Relaxed structures: P4/mmm NbIr(101) on P63/mmc InGaO3(0001)

4 cells of NbIr(101) on 6 of InGaO3(0001), with [1-1-1] along [01-10]; the film is strained by +3.9% and +0.8% in the plane and −2.2% along its normal. The learned potential PET-MAD placed the film on the substrate, for up to three pairs of terminations. DFT then relaxed up to 6 Å on each side of the interface, with the rest of the substrate held and the rest of the film rigid, and the same atoms of each slab alone.

The interface (18 Ga, 18 In, 24 Ir, 24 Nb and 54 O atoms), relaxed in r2SCAN+rVV10:
138
Lattice="-4.9823 -2.8765 0 4.9823 -8.6296 0 0 0 44.8" pbc="T T F"
O 1.264 -8.862 6.601
O -0.396 -5.986 6.601
O -2.057 -3.109 6.601
Ga 0.373 -7.459 7.302
Ga -1.288 -4.582 7.302
Ga -2.949 -1.706 7.302
O 0.043 -7.645 9.083
O -1.617 -4.769 9.083
O -3.278 -1.892 9.083
O 3.28 -7.694 9.166
O 1.619 -4.818 9.166
O -0.042 -1.941 9.166
In 3.279 -5.777 10.121
In 1.618 -2.9 10.121
In -0.042 -0.024 10.121
In 1.691 -8.611 10.277
In 0.03 -5.734 10.277
In -1.631 -2.858 10.277
O 0.01 -9.581 11.208
O -1.651 -6.705 11.208
O -3.312 -3.828 11.208
O 3.31 -9.593 11.285
O 1.65 -6.716 11.285
O -0.011 -3.84 11.285
Ga 0 -9.588 13.202
O 1.661 -8.629 13.202
Ga -1.661 -6.712 13.202
Ga 1.661 -6.712 13.202
O 0 -5.753 13.202
O 3.321 -5.753 13.202
Ga -3.322 -3.835 13.202
Ga 0 -3.835 13.202
O -1.661 -2.876 13.202
O 1.661 -2.876 13.202
Ga -1.661 -0.959 13.202
O 0 0 13.202
O 0 -9.588 15.157
O -1.661 -6.712 15.157
O 1.661 -6.712 15.157
O -3.322 -3.835 15.157
O 0 -3.835 15.157
O -1.661 -0.959 15.157
In 1.661 -8.629 16.209
In 0 -5.753 16.209
In 3.321 -5.753 16.209
In -1.661 -2.876 16.209
In 1.661 -2.876 16.209
In 0 0 16.209
O 0 -7.671 17.26
O 3.322 -7.671 17.26
O -1.661 -4.794 17.26
O 1.661 -4.794 17.26
O -3.321 -1.918 17.26
O 0 -1.918 17.26
O 1.661 -8.629 19.215
Ga 0 -7.671 19.215
Ga 3.322 -7.671 19.215
O 0 -5.753 19.215
O 3.321 -5.753 19.215
Ga -1.661 -4.794 19.215
Ga 1.661 -4.794 19.215
O -1.661 -2.876 19.215
O 1.661 -2.876 19.215
Ga -3.321 -1.918 19.215
Ga 0 -1.918 19.215
O 0 0 19.215
O 1.713 -10.502 21.217
O -0.041 -7.759 21.164
O 3.327 -7.637 21.181
O -1.733 -4.766 21.17
O 1.723 -4.709 21.182
O -0.009 -2.004 21.166
In 0.035 -5.781 21.92
In 0.003 -0.014 21.994
In 1.711 -8.565 22.282
In -1.689 -2.913 22.289
In 1.635 -2.883 22.346
In 3.286 -5.694 22.38
O 1.594 -6.66 23.213
O 0.024 -9.573 23.295
O -1.535 -6.502 23.35
O -0.111 -4.026 23.332
O -1.47 -1.024 23.345
O -3.61 -3.872 23.384
Ga -0.622 -5.347 24.667
Ga -0.125 -1.188 24.775
Ga 0.328 -9.648 25.089
O -3.443 -5.456 25.672
O 2.931 -8.348 25.843
O 2.985 -5.515 25.846
Ir -0.036 -11.277 26.85
Nb 1.931 -6.956 26.858
Nb 2.211 -4.003 26.852
Ir -0.313 -2.626 26.876
Nb 2.307 -9.859 27.007
Ir -0.217 -5.475 26.994
Nb -2.642 -4.01 26.96
Ir -0.288 -8.361 27.087
Ir 1.64 -8.372 29.129
Ir -3.341 -5.484 29.136
Ir 1.675 -5.477 29.111
Nb -0.928 -9.857 29.234
Nb -0.853 -3.994 29.228
Ir -3.456 -2.64 29.203
Nb -0.877 -1.231 29.161
Nb -0.846 -6.851 29.256
Nb 0.829 -9.809 31.443
Ir -1.662 -8.371 31.443
Ir 3.32 -8.371 31.443
Nb 0.829 -6.933 31.443
Ir -1.663 -5.494 31.443
Nb -4.154 -4.056 31.443
Nb 0.829 -4.056 31.443
Ir -1.663 -2.618 31.443
Ir 0.099 -11.247 33.685
Nb 2.591 -9.809 33.685
Ir 0.099 -8.371 33.685
Nb -2.392 -6.933 33.685
Nb 2.591 -6.933 33.685
Ir 0.099 -5.494 33.685
Nb -2.392 -4.056 33.685
Ir 0.099 -2.618 33.685
Nb -0.587 -9.811 35.899
Nb -0.586 -6.934 35.899
Nb -0.587 -4.058 35.899
Nb -0.587 -1.181 35.899
Ir 1.847 -8.372 36.02
Ir -3.135 -5.496 36.02
Ir 1.847 -5.496 36.02
Ir -3.135 -2.619 36.02
Ir -0.378 -8.378 38.106
Ir 4.604 -8.378 38.106
Ir -0.378 -5.502 38.106
Ir -0.378 -2.625 38.106
Nb 2.107 -9.804 38.213
Nb 2.107 -6.927 38.213
Nb -2.876 -4.051 38.213
Nb 2.107 -4.051 38.213

The strained slab of P4/mmm NbIr(101) alone (24 Ir and 24 Nb atoms), relaxed in r2SCAN+rVV10:
48
Lattice="-4.9823 -2.8765 0 4.9823 -8.6296 0 0 0 25.6" pbc="T T F"
Nb 1.275 -9.872 7.114
Nb -3.624 -3.924 7.129
Ir 3.72 -8.353 7.246
Nb 1.286 -7.02 7.194
Nb 1.377 -3.941 7.199
Ir -1.318 -8.36 7.26
Ir -1.169 -2.582 7.332
Ir -1.118 -5.467 7.354
Ir 1.583 -5.477 9.335
Ir 1.617 -8.365 9.358
Ir -3.361 -5.458 9.363
Ir -3.336 -2.591 9.384
Nb -0.874 -9.799 9.452
Nb -0.935 -6.996 9.484
Nb -0.929 -4.022 9.509
Nb -0.872 -1.073 9.47
Nb 0.854 -9.79 11.683
Ir -1.637 -8.351 11.683
Ir 3.346 -8.351 11.683
Nb 0.854 -6.913 11.683
Ir -1.637 -5.475 11.683
Nb -4.128 -4.037 11.683
Nb 0.854 -4.036 11.683
Ir -1.637 -2.598 11.683
Ir 0.125 -11.228 13.925
Nb 2.616 -9.79 13.925
Ir 0.125 -8.351 13.925
Nb -2.366 -6.913 13.925
Nb 2.616 -6.913 13.925
Ir 0.125 -5.475 13.925
Nb -2.366 -4.036 13.925
Ir 0.125 -2.598 13.925
Nb -0.561 -9.791 16.139
Nb -0.561 -6.915 16.139
Nb -0.561 -4.038 16.139
Nb -0.561 -1.162 16.139
Ir 1.873 -8.353 16.26
Ir -3.109 -5.476 16.26
Ir 1.873 -5.476 16.26
Ir -3.109 -2.6 16.26
Ir -0.352 -8.359 18.346
Ir 4.63 -8.359 18.346
Ir -0.352 -5.482 18.346
Ir -0.352 -2.606 18.346
Nb 2.132 -9.784 18.453
Nb 2.132 -6.908 18.453
Nb -2.85 -4.031 18.453
Nb 2.132 -4.031 18.453
